Relaxed point defects in TiSnCo (F-43m)

Each is one defect in a periodic cell, named by the atoms that it adds and removes. Nearby atoms may have rearranged, and its site needn't be the most stable one. Unless it was free, the lattice is the bulk crystal's, which may come from another functional.

One interstitial H atom (Co4HSn4Ti4, net moment 0.7 μB), relaxed in r2SCAN with the lattice free:
13
Lattice="-5.9119 0 0 5.9119 -5.9592 -0.0439 14.7797 -14.8541 5.8508" pbc="T T T"
Sn 2.964 -5.965 0.004
Ti 2.958 -3.029 0.022
Co 4.434 -7.531 1.409
Co 1.478 -4.523 1.464
Sn 11.832 -12.049 2.825
Ti 8.889 -11.952 2.877
Ti 5.914 -9.025 2.85
Sn 8.875 -8.999 2.929
H 11.929 -16.434 4.34
Co 16.334 -16.434 4.34
Co 13.316 -13.454 4.362
Sn 14.786 -17.909 5.795
Ti 14.801 -14.956 5.847
